Relaxed point defects in Al5PSi18C20N4 (P1)

Each is one defect in a periodic cell, named by the atoms that it adds and removes. Nearby atoms may have rearranged, and its site needn't be the most stable one. Unless it was free, the lattice is the bulk crystal's, which may come from another functional.

Si in place of one N atom (Al20C80N15P4Si73, charge +3), loosely relaxed in r2SCAN:
192
Lattice="0.0003 -12.3267 0.0004 10.6796 6.1631 -0.0032 -0.0042 -0.0006 15.1366" pbc="T T T"
C 7.994 -4.653 1.803
C 2.655 -4.629 1.819
C 2.667 1.521 1.82
C 8.001 1.513 1.804
C 0.01 -9.263 1.921
C 2.656 -7.708 1.935
C 5.335 -3.151 1.872
C 2.669 -1.552 1.884
C 8.006 -1.571 1.885
C 5.343 2.996 1.881
C 10.669 3.072 1.887
C 8.001 4.597 1.88
C 5.316 -6.227 2.015
C 5.329 -0.05 1.974
C 10.652 -0.014 1.953
C 10.668 6.148 1.97
Si 4.47 -7.803 2.422
Si 1.798 -9.262 2.482
Si 7.098 -6.208 2.483
Si 1.721 -6.145 2.496
Si 4.434 -4.679 2.506
Si 9.78 -4.649 2.453
Si 1.76 -3.075 2.48
Si 7.106 -3.105 2.469
Si 4.466 -1.605 2.455
Si 9.788 -1.541 2.504
Si 1.755 -0.021 2.467
Si 7.098 -0.039 2.484
Si 4.439 1.462 2.526
Si 9.789 1.521 2.48
Si 7.118 3.051 2.461
Si 9.782 4.614 2.496
N 9.691 -4.616 4.239
N 7.112 -3.132 4.246
N 4.494 -1.721 4.238
N 7.102 3.03 4.239
N 1.914 -9.249 4.322
N 7.095 -6.192 4.269
N 1.659 -6.037 4.255
N 4.387 -4.688 4.292
N 1.765 -3.06 4.261
N 9.793 -1.559 4.289
N 1.796 0.022 4.286
N 7.128 -0.018 4.265
N 4.364 1.364 4.323
N 9.721 1.567 4.259
N 9.76 4.614 4.283
Al 0.709 -10.823 4.903
Si 3.59 -8.336 4.933
Al 3.62 -0.289 4.882
Al 6.304 -7.766 4.985
Al 0.896 -7.628 5.004
Al 8.863 -6.183 4.991
Al 6.187 -4.65 4.992
Al 0.795 -4.549 4.992
Al 3.534 -3.149 5.004
Al 8.865 -3.062 4.99
Al 6.263 -1.582 4.969
Al 0.856 -1.54 4.995
Al 8.895 0.006 4.991
Al 6.181 1.503 4.979
Al 8.872 3.077 4.997
Al 3.331 -6.032 5.137
Al 2.968 -10.552 5.72
C 3.591 -9.11 6.848
C 1.006 -10.716 6.865
C 6.225 -7.653 6.946
C 8.922 -6.114 6.945
C 8.915 -3.036 6.948
C 6.241 -1.496 6.933
C 3.548 0.116 6.876
C 6.273 1.581 6.944
C 0.887 -7.617 6.962
C 0.88 -4.556 6.958
C 6.227 -4.574 6.953
C 3.554 -3.01 6.959
C 0.893 -1.491 6.954
C 8.91 0.043 6.953
C 8.903 3.131 6.956
C 3.542 -6.039 7.064
Si 9.795 -4.571 7.539
Si 4.475 -1.497 7.548
Si 1.745 -9.105 7.592
Si 4.473 -7.566 7.594
Si 1.76 -6.076 7.616
Si 7.132 -6.099 7.56
Si 4.461 -4.535 7.611
Si 1.777 -3.034 7.578
Si 7.127 -3.044 7.562
Si 9.783 -1.487 7.571
Si 1.771 0.011 7.588
Si 7.147 0.025 7.563
Si 4.58 1.586 7.611
Si 9.786 1.584 7.572
Si 7.141 3.123 7.567
Si 9.791 4.663 7.571
C 9.825 -4.588 9.434
C 4.454 -1.484 9.447
C 1.801 -9.198 9.454
C 4.456 -7.664 9.471
C 1.771 -6.119 9.501
C 7.127 -6.132 9.461
C 4.463 -4.567 9.493
C 1.784 -3.041 9.472
C 7.129 -3.042 9.458
C 9.798 -1.503 9.471
C 1.791 0.041 9.463
C 7.126 0.031 9.464
C 4.458 1.593 9.457
C 9.794 1.574 9.467
C 7.122 3.122 9.46
C 9.799 4.658 9.468
Si 0.005 -12.297 10.093
Si 2.677 -10.748 10.07
Si 0.003 -9.207 10.081
Si 5.355 -9.197 10.092
Si 2.678 -7.652 10.098
Si 8.02 -7.673 10.084
Si 5.35 -6.115 10.1
Si 2.677 -4.579 10.09
Si 8.024 -4.586 10.056
Si 0.002 -3.054 10.088
Si 5.352 -3.039 10.087
Si 2.68 -1.512 10.085
Si 8.019 -1.512 10.087
Si 5.357 0.03 10.094
Si 10.674 0.037 10.109
Si 8.017 1.572 10.07
C 8.024 -4.602 11.949
C 0.007 -12.305 12.001
C 2.677 -10.76 11.953
C 0.009 -9.23 11.976
C 5.341 -9.232 11.979
C 2.678 -7.686 11.993
C 8.017 -7.691 11.984
C -0.001 -6.142 12.02
C 5.344 -6.145 12.007
C 2.674 -4.597 11.973
C 0.002 -3.069 11.982
C 5.344 -3.06 11.981
C 2.68 -1.522 11.983
C 8.018 -1.528 11.987
C 5.342 0.021 11.998
C 8.014 1.561 11.955
Si 0.911 -10.763 12.599
Si 3.565 -9.237 12.584
Si 0.894 -7.698 12.62
Si 6.235 -7.704 12.616
Si 3.547 -6.132 12.601
Si 8.889 -6.141 12.588
Si 0.908 -4.598 12.608
Si 6.253 -4.602 12.59
Si 3.566 -3.073 12.587
Si 8.909 -3.077 12.582
Si 0.894 -1.54 12.611
Si 6.236 -1.539 12.618
Si 3.547 0.028 12.59
Si 8.882 0.025 12.597
Si 6.252 1.559 12.594
Si 8.904 3.083 12.582
C 0.988 -10.728 14.505
C 3.563 -9.299 14.531
C 0.901 -7.774 14.495
C 6.236 -7.788 14.487
C 3.447 -6.107 14.511
C 8.788 -6.117 14.491
C 0.983 -4.562 14.509
C 6.324 -4.583 14.497
C 3.563 -3.136 14.525
C 8.908 -3.145 14.53
C 0.899 -1.611 14.478
C 6.238 -1.623 14.485
C 8.781 0.047 14.493
C 3.448 0.056 14.494
C 6.327 1.582 14.492
C 8.902 3.021 14.521
P 2.655 -10.791 15.091
Si 0.038 -9.256 15.129
Si 2.63 -7.701 15.111
Si 7.969 -7.715 15.106
Al 5.338 -6.185 15.118
P 2.648 -4.619 15.099
P 7.992 -4.638 15.086
Si 0.027 -3.088 15.119
Si 5.37 -3.109 15.108
Si 2.626 -1.541 15.105
Si 7.967 -1.549 15.113
Al 0.002 -0.006 15.111
Al 5.342 -0.013 15.118
Al 10.672 0 15.111
P 7.993 1.528 15.088
Si 5.372 3.046 15.103

Si in place of one N atom (Al20C80N15P4Si73, charge +5), loosely relaxed in r2SCAN:
192
Lattice="0.0003 -12.3267 0.0004 10.6796 6.1631 -0.0032 -0.0042 -0.0006 15.1366" pbc="T T T"
C 2.654 -10.774 1.8
C 2.678 -4.616 1.815
C 8.013 -4.617 1.822
C 8.017 1.547 1.813
C 0.003 -9.239 1.889
C 5.341 -9.237 1.897
C 2.674 -7.694 1.877
C 8 -7.703 1.867
C 0.003 -3.071 1.891
C 5.338 -3.072 1.909
C 2.677 -1.53 1.874
C 8.017 -1.534 1.882
C 0.002 -6.157 1.969
C 5.344 -6.178 1.95
C 0.01 0.002 1.996
C 5.348 -0.002 1.987
Si 4.459 1.529 2.244
Si 4.482 -4.652 2.446
Si 1.78 -3.065 2.442
Si 1.779 -0.004 2.447
Si 1.77 -9.209 2.461
Si 4.444 -7.685 2.485
Si 1.763 -6.163 2.478
Si 7.104 -6.17 2.475
Si 9.809 -4.617 2.49
Si 7.125 -3.062 2.477
Si 4.441 -1.528 2.466
Si 9.802 -1.523 2.493
Si 7.14 -0.001 2.476
Si 9.817 1.536 2.482
Si 7.127 3.089 2.463
Si 9.77 4.635 2.456
N 1.794 -9.248 4.247
N 4.483 -4.664 4.239
N 7.103 3.064 4.248
N 4.451 -7.74 4.277
N 7.136 -6.157 4.259
N 1.811 -6.137 4.266
N 9.787 -4.608 4.276
N 1.806 -3.051 4.265
N 7.117 -3.072 4.259
N 9.793 -1.546 4.279
N 4.398 -1.435 4.333
N 1.919 0.032 4.306
N 7.152 0.012 4.264
N 9.784 1.568 4.27
N 9.712 4.627 4.251
Al 0.746 -1.54 4.839
Al 3.629 -3.206 4.867
Si 3.694 0.226 4.855
Al 0.878 -10.742 4.996
Al 0.882 -7.672 4.983
Al 6.238 -7.695 4.984
Al 3.57 -6.174 4.991
Al 8.879 -6.134 4.991
Al 0.886 -4.626 4.989
Al 6.265 -4.631 4.98
Al 8.905 -3.066 5.002
Al 6.275 -1.523 4.997
Al 8.948 -0.001 4.997
Al 8.89 3.08 4.995
Al 3.473 -9.113 5.064
Al 6.411 1.53 5.059
Al 2.696 -1.493 6.249
C 0.904 -7.68 6.945
C 6.242 -7.684 6.944
C 3.568 -6.138 6.95
C 8.915 -6.137 6.949
C 6.243 -4.596 6.942
C 3.563 -3.032 6.931
C 0.926 -1.509 6.917
C 3.589 0.044 6.869
C 0.873 -10.724 6.953
C 3.566 -9.231 6.981
C 0.888 -4.623 6.953
C 8.911 -3.056 6.958
C 6.293 -1.523 6.953
C 8.916 0.02 6.955
C 6.242 1.554 6.977
C 8.917 3.099 6.952
Si 1.77 -9.198 7.588
Si 4.477 -7.668 7.578
Si 1.79 -6.162 7.577
Si 7.128 -6.148 7.568
Si 4.49 -4.642 7.568
Si 9.769 -4.588 7.577
Si 7.157 -3.081 7.578
Si 9.803 -1.522 7.574
Si 7.167 0.014 7.592
Si 9.787 1.549 7.577
Si 4.49 1.606 7.589
Si 7.138 3.125 7.577
Si 9.752 4.648 7.568
Si 1.722 -3.178 7.669
Si 4.633 -1.536 7.67
Si 1.689 0.158 7.665
C 1.786 -9.22 9.47
C 4.458 -7.684 9.468
C 1.788 -6.146 9.47
C 7.128 -6.145 9.464
C 4.455 -4.594 9.451
C 9.799 -4.604 9.466
C 1.785 -3.065 9.495
C 7.132 -3.064 9.468
C 4.469 -1.514 9.494
C 9.803 -1.52 9.469
C 1.79 0.027 9.49
C 7.133 0.017 9.477
C 4.456 1.545 9.458
C 9.802 1.557 9.465
C 7.13 3.099 9.463
C 9.815 4.641 9.455
Si 2.682 -10.745 10.09
Si 0.001 -9.224 10.091
Si 5.352 -9.223 10.08
Si 2.68 -7.683 10.092
Si 8.018 -7.685 10.083
Si 0.008 -6.147 10.102
Si 5.353 -6.146 10.094
Si 10.666 -6.138 10.109
Si 2.684 -4.622 10.09
Si 8.019 -4.607 10.082
Si 5.366 -3.082 10.1
Si 2.681 -1.525 10.098
Si 8.029 -1.528 10.094
Si 5.368 0.031 10.117
Si 8.024 1.561 10.08
Si 10.67 3.09 10.101
C 0.005 -12.311 12.008
C 2.677 -10.765 11.963
C 0.003 -9.233 11.981
C 5.344 -9.239 11.971
C 2.68 -7.69 11.987
C 8.025 -7.692 11.983
C 0.007 -6.146 12.008
C 5.344 -6.143 12.002
C 2.679 -4.604 11.964
C 8.018 -4.605 11.965
C 0.004 -3.071 11.985
C 5.346 -3.072 11.983
C 2.681 -1.527 11.983
C 8.023 -1.529 11.99
C 5.349 0.018 12.013
C 8.02 1.56 11.962
Si 0.906 -10.761 12.592
Si 3.567 -9.234 12.574
Si 0.895 -7.701 12.614
Si 6.237 -7.703 12.597
Si 3.549 -6.138 12.595
Si 8.887 -6.137 12.598
Si 0.912 -4.604 12.602
Si 6.256 -4.603 12.604
Si 3.57 -3.08 12.583
Si 8.908 -3.079 12.587
Si 0.893 -1.54 12.613
Si 6.244 -1.543 12.613
Si 3.55 0.027 12.585
Si 8.892 0.025 12.595
Si 6.259 1.565 12.594
Si 8.907 3.084 12.585
C 0.98 -10.715 14.498
C 3.565 -9.288 14.516
C 0.903 -7.763 14.479
C 6.242 -7.764 14.467
C 3.451 -6.097 14.495
C 8.792 -6.099 14.504
C 0.991 -4.552 14.503
C 6.329 -4.551 14.511
C 3.569 -3.124 14.523
C 8.907 -3.127 14.527
C 0.903 -1.598 14.48
C 6.246 -1.602 14.487
C 3.45 0.068 14.491
C 8.792 0.064 14.497
C 6.333 1.611 14.503
C 8.908 3.037 14.524
P 2.645 -10.772 15.046
Al 0.008 -12.318 15.114
Si 0.031 -9.234 15.114
Si 2.627 -7.686 15.101
Si 7.969 -7.696 15.097
Al 0.008 -6.154 15.113
Al 5.345 -6.158 15.099
P 2.657 -4.614 15.083
P 7.999 -4.611 15.096
Si 0.037 -3.079 15.108
Si 5.373 -3.076 15.115
Si 2.631 -1.533 15.087
Si 7.98 -1.531 15.107
Al 5.349 0.008 15.063
P 8.007 1.549 15.087
Si 5.373 3.087 15.075

Si in place of one N atom (Al20C80N15P4Si73, charge -1), loosely relaxed in r2SCAN:
192
Lattice="0.0003 -12.3267 0.0004 10.6796 6.1631 -0.0032 -0.0042 -0.0006 15.1366" pbc="T T T"
C 2.687 1.508 1.743
C 2.696 -7.656 1.81
C 2.67 -4.619 1.813
C 8.002 -4.621 1.812
C 10.621 -3.08 1.815
C 8.007 1.54 1.824
C 5.336 -9.244 1.896
C 8.008 -7.703 1.89
C 5.335 -3.08 1.894
C 2.671 -1.54 1.877
C 8.001 -1.541 1.876
C 10.675 3.081 1.896
C 5.335 -6.158 1.961
C 10.673 -6.163 1.974
C 5.33 -0.004 1.96
C 10.673 -0.003 1.973
Si 1.773 -9.233 2.272
Si 4.453 -7.69 2.512
Si 1.762 -6.171 2.498
Si 7.095 -6.167 2.49
Si 4.465 -4.632 2.5
Si 9.802 -4.629 2.5
Si 1.779 -3.069 2.48
Si 7.112 -3.069 2.486
Si 4.45 -1.528 2.511
Si 9.786 -1.532 2.51
Si 1.759 -0.008 2.501
Si 7.092 -0.015 2.49
Si 4.464 1.533 2.503
Si 9.806 1.528 2.503
Si 7.11 3.093 2.491
Si 9.792 4.635 2.514
N 4.54 -7.664 4.29
N 7.13 -6.15 4.265
N 1.796 -6.045 4.27
N 9.675 -4.667 4.273
N 4.431 -4.61 4.278
N 1.788 -3.088 4.251
N 7.12 -3.089 4.259
N 4.444 -1.549 4.291
N 9.688 -1.493 4.286
N 1.794 -0.103 4.276
N 7.131 0.006 4.265
N 4.528 1.503 4.28
N 9.766 1.561 4.283
N 7.134 3.074 4.267
N 9.778 4.605 4.297
Si 1.782 -9.257 4.366
Al 6.271 -7.677 4.993
Al 3.554 -6.181 5.006
Al 8.861 -6.184 5.005
Al 0.887 -4.576 4.994
Al 6.221 -4.619 4.986
Al 3.558 -3.079 5.001
Al 8.916 -3.079 5.008
Al 0.894 -1.586 4.994
Al 6.228 -1.541 4.984
Al 3.554 0.02 5.009
Al 8.862 0.023 5.006
Al 6.263 1.517 4.995
Al 8.895 3.083 5.012
Al 0.743 -11.024 5.097
Al 3.827 -9.24 5.116
Al 0.757 -7.468 5.085
C 0.863 -10.829 7.045
C 0.865 -7.659 7.037
C 6.238 -7.701 6.963
C 3.557 -6.168 6.977
C 8.896 -6.166 6.972
C 0.887 -4.614 6.964
C 6.23 -4.622 6.956
C 3.557 -3.08 6.968
C 8.904 -3.08 6.979
C 0.888 -1.546 6.964
C 6.232 -1.537 6.955
C 3.557 0.008 6.979
C 8.895 0.007 6.972
C 6.236 1.542 6.965
C 8.898 3.083 6.973
C 3.611 -9.243 7.057
Si 1.778 -9.244 7.539
Si 4.463 -7.697 7.602
Si 1.777 -6.151 7.597
Si 7.118 -6.163 7.571
Si 4.449 -4.625 7.565
Si 9.779 -4.63 7.599
Si 1.779 -3.08 7.571
Si 7.121 -3.08 7.562
Si 4.449 -1.537 7.566
Si 9.78 -1.532 7.597
Si 1.777 -0.014 7.599
Si 7.118 -0.001 7.571
Si 4.462 1.535 7.601
Si 9.789 1.541 7.572
Si 7.12 3.083 7.571
Si 9.789 4.623 7.573
C 1.777 -9.243 9.468
C 4.46 -7.692 9.501
C 1.782 -6.153 9.498
C 7.116 -6.163 9.479
C 4.453 -4.623 9.472
C 9.778 -4.626 9.494
C 1.778 -3.08 9.474
C 7.115 -3.08 9.472
C 4.453 -1.542 9.478
C 9.779 -1.538 9.497
C 1.782 -0.013 9.499
C 7.117 -0.002 9.479
C 4.46 1.529 9.495
C 9.792 1.539 9.474
C 7.117 3.083 9.475
C 9.791 4.624 9.48
Si -0.002 -9.248 10.087
Si 2.671 -7.706 10.087
Si -0.002 -6.163 10.104
Si 5.342 -6.157 10.105
Si 2.673 -4.616 10.08
Si 8.003 -4.622 10.081
Si -0.001 -3.084 10.087
Si 5.338 -3.085 10.083
Si 2.674 -1.548 10.093
Si 8.005 -1.543 10.093
Si -0.002 0 10.105
Si 5.341 -0.005 10.104
Si 2.67 1.541 10.073
Si 8.009 1.541 10.074
Si 5.339 3.079 10.091
Si 8.01 4.622 10.087
C 2.674 -7.706 11.99
C -0.003 -6.16 12.016
C 5.342 -6.159 12.014
C 2.669 -4.612 11.965
C 8.004 -4.622 11.967
C -0.004 -3.088 11.988
C 5.337 -3.088 11.984
C 10.674 -3.088 11.982
C 2.672 -1.551 11.99
C 8.007 -1.542 11.992
C -0.004 -0.001 12.016
C 5.343 -0.002 12.011
C 2.671 1.543 11.962
C 8.01 1.544 11.966
C 5.34 3.076 11.987
C 8.012 4.619 11.993
Si 0.906 -10.781 12.603
Si 3.562 -9.257 12.585
Si 0.889 -7.718 12.614
Si 6.229 -7.718 12.622
Si 8.88 -6.153 12.602
Si 3.544 -6.144 12.589
Si 0.906 -4.616 12.61
Si 6.243 -4.615 12.61
Si 3.562 -3.092 12.592
Si 8.891 -3.094 12.579
Si 0.889 -1.556 12.622
Si 6.227 -1.557 12.621
Si 3.545 0.002 12.585
Si 8.881 0.01 12.602
Si 6.246 1.546 12.609
Si 8.899 3.07 12.592
C 0.985 -10.731 14.495
C 3.565 -9.305 14.514
C 0.899 -7.774 14.473
C 6.236 -7.774 14.487
C 3.452 -6.091 14.471
C 8.784 -6.109 14.502
C 0.984 -4.564 14.511
C 6.319 -4.563 14.506
C 3.563 -3.135 14.526
C 8.884 -3.139 14.498
C 0.896 -1.612 14.487
C 6.234 -1.613 14.482
C 3.452 0.036 14.466
C 8.785 0.052 14.502
C 6.324 1.599 14.51
C 8.901 3.026 14.532
Si 0.004 -9.251 15.095
Si 2.64 -7.681 15.086
Si 7.964 -7.701 15.124
Al 0.004 -6.17 15.131
Al 5.335 -6.162 15.123
P 2.657 -4.621 15.099
P 7.987 -4.622 15.099
Si 0.029 -3.088 15.134
Si 5.367 -3.087 15.131
Si 2.63 -1.541 15.115
Si 7.962 -1.544 15.115
Al 0.003 0.002 15.13
Al 5.336 -0.007 15.121
P 2.666 1.513 15.071
P 7.992 1.537 15.106
Si 5.365 3.075 15.13

Si in place of one N atom (Al20C80N15P4Si73, charge +2, atomic moments summing to 0.5 μB), loosely relaxed in r2SCAN:
192
Lattice="0.0003 -12.3267 0.0004 10.6796 6.1631 -0.0032 -0.0042 -0.0006 15.1366" pbc="T T T"
Si 5.348 -3.071 0.001
C 2.539 -10.752 1.701
C 5.359 -9.124 1.789
C 2.654 -4.614 1.825
C 7.99 -4.608 1.819
C 7.994 1.554 1.831
C 2.652 -7.691 1.874
C 7.994 -7.685 1.874
C 5.322 -3.054 1.905
C 10.637 -3.069 1.871
C 2.651 -1.528 1.895
C 7.982 -1.525 1.895
C 10.661 3.092 1.894
C 10.652 -6.151 1.957
C 5.328 -6.129 1.954
C 10.658 0.006 1.973
Si 4.308 1.763 2.081
C 5.264 0.112 2.246
Si 1.719 -9.203 2.454
Si 4.437 -7.638 2.477
Si 1.745 -6.165 2.494
Si 7.088 -6.158 2.49
Si 4.451 -4.62 2.499
Si 9.783 -4.622 2.492
Si 1.754 -3.073 2.49
Si 7.1 -3.064 2.498
Si 9.778 -1.524 2.507
Si 1.725 -0.011 2.484
Si 9.804 1.54 2.505
Si 7.119 3.112 2.474
Si 9.774 4.646 2.491
Si 4.394 -1.567 2.569
Si 7.152 0.013 2.557
Si 4.709 1.066 4.042
N 1.768 -9.278 4.228
N 4.457 -7.729 4.258
N 1.799 -6.174 4.273
N 7.128 -6.162 4.267
N 4.432 -4.663 4.275
N 9.764 -4.617 4.269
N 1.771 -3.111 4.266
N 7.12 -3.102 4.267
N 4.426 -1.696 4.334
N 9.818 -1.587 4.284
N 7.277 -0.065 4.316
N 1.741 -0.038 4.272
N 9.786 1.546 4.286
N 7.177 3.087 4.253
N 9.769 4.623 4.272
Al 0.868 -10.807 4.994
Al 3.497 -9.172 4.98
Al 0.898 -7.722 4.992
Al 6.243 -7.714 4.992
Al 3.565 -6.187 5.005
Al 8.891 -6.158 4.999
Al 0.89 -4.645 5.004
Al 6.224 -4.638 4.997
Al 3.535 -3.203 5.039
Al 8.895 -3.093 5.012
Al 0.828 -1.584 4.989
Al 6.246 -1.569 5.036
Al 9.014 -0.053 5.034
Al 8.947 3.105 5.005
Al 3.339 -0.387 5.21
Al 6.646 1.521 5.188
C 3.569 -9.273 6.94
C 0.884 -10.796 6.957
C 0.894 -7.713 6.954
C 6.235 -7.713 6.955
C 3.56 -6.175 6.964
C 8.896 -6.166 6.958
C 0.889 -4.628 6.964
C 6.225 -4.625 6.96
C 3.551 -3.093 6.988
C 8.893 -3.083 6.971
C 0.892 -1.547 6.953
C 6.227 -1.541 6.989
C 8.909 -0.005 6.984
C 8.897 3.075 6.965
C 3.546 -0.029 7.065
C 6.263 1.534 7.056
Si 1.769 -9.259 7.56
Si 4.46 -7.709 7.563
Si 1.778 -6.172 7.572
Si 7.117 -6.166 7.568
Si 4.451 -4.637 7.58
Si 9.78 -4.628 7.568
Si 1.771 -3.09 7.584
Si 7.117 -3.09 7.581
Si 4.46 -1.573 7.622
Si 9.792 -1.552 7.58
Si 1.745 -0.004 7.608
Si 7.137 -0.025 7.62
Si 4.459 1.527 7.581
Si 9.793 1.536 7.583
Si 7.132 3.1 7.609
Si 9.783 4.624 7.568
C 1.776 -9.245 9.461
C 4.444 -7.709 9.467
C 1.769 -6.163 9.476
C 7.111 -6.164 9.473
C 4.444 -4.623 9.477
C 9.782 -4.625 9.467
C 1.767 -3.079 9.479
C 7.11 -3.08 9.482
C 4.445 -1.546 9.509
C 9.783 -1.539 9.481
C 1.762 -0.003 9.496
C 7.116 -0.006 9.509
C 4.446 1.538 9.477
C 9.785 1.543 9.479
C 7.117 3.091 9.493
C 9.785 4.624 9.469
Si 2.662 -10.784 10.073
Si 5.333 -9.246 10.086
Si 2.662 -7.703 10.076
Si 8.01 -7.697 10.089
Si 5.331 -6.16 10.088
Si 10.66 -6.163 10.097
Si 2.661 -4.62 10.077
Si 8.001 -4.621 10.074
Si 5.335 -3.088 10.103
Si 10.667 -3.082 10.073
Si 2.658 -1.545 10.1
Si 8.004 -1.547 10.105
Si 5.333 0 10.11
Si 10.67 0.002 10.098
Si 8.007 1.545 10.087
Si 10.668 3.083 10.088
C 2.652 -10.775 11.963
C 5.326 -9.239 11.985
C 2.657 -7.696 11.98
C 8.008 -7.695 11.986
C 10.657 -6.158 12.003
C 5.324 -6.147 11.999
C 2.656 -4.609 11.968
C 7.996 -4.61 11.965
C 5.325 -3.074 12.005
C 10.656 -3.075 11.967
C 2.657 -1.537 12.002
C 7.994 -1.535 12.013
C 5.321 0.015 12.026
C 10.663 0.011 12.013
C 7.997 1.554 11.978
C 10.663 3.085 11.988
Si 0.871 -10.769 12.57
Si 3.541 -9.24 12.565
Si 0.872 -7.709 12.607
Si 6.224 -7.693 12.587
Si 3.528 -6.142 12.589
Si 8.866 -6.14 12.596
Si 0.892 -4.607 12.607
Si 6.233 -4.603 12.606
Si 3.545 -3.086 12.595
Si 8.881 -3.084 12.587
Si 0.871 -1.545 12.62
Si 6.208 -1.536 12.635
Si 3.524 0.018 12.593
Si 8.869 0.021 12.606
Si 6.233 1.558 12.602
Si 8.888 3.083 12.589
C 6.237 -7.725 14.439
C 0.921 -10.71 14.452
C 3.533 -9.281 14.504
C 0.875 -7.761 14.476
C 3.429 -6.096 14.494
C 8.766 -6.09 14.497
C 0.968 -4.552 14.512
C 6.306 -4.534 14.509
C 3.542 -3.125 14.538
C 8.87 -3.117 14.528
C 0.877 -1.597 14.49
C 6.2 -1.57 14.534
C 3.412 0.075 14.51
C 8.766 0.069 14.51
C 6.306 1.624 14.524
C 8.884 3.041 14.532
P 2.566 -10.763 15.019
Si 5.369 -9.183 15.04
Si 2.602 -7.683 15.1
Si 7.952 -7.681 15.105
Al 10.653 -6.151 15.108
Al 5.325 -6.137 15.106
P 2.634 -4.615 15.102
P 7.972 -4.607 15.1
Si 0.013 -3.077 15.128
Si 10.673 -3.068 15.103
Si 2.601 -1.535 15.119
Si 7.948 -1.52 15.128
Al 5.298 0.048 15.113
Al 10.665 0.011 15.121
P 7.985 1.556 15.106
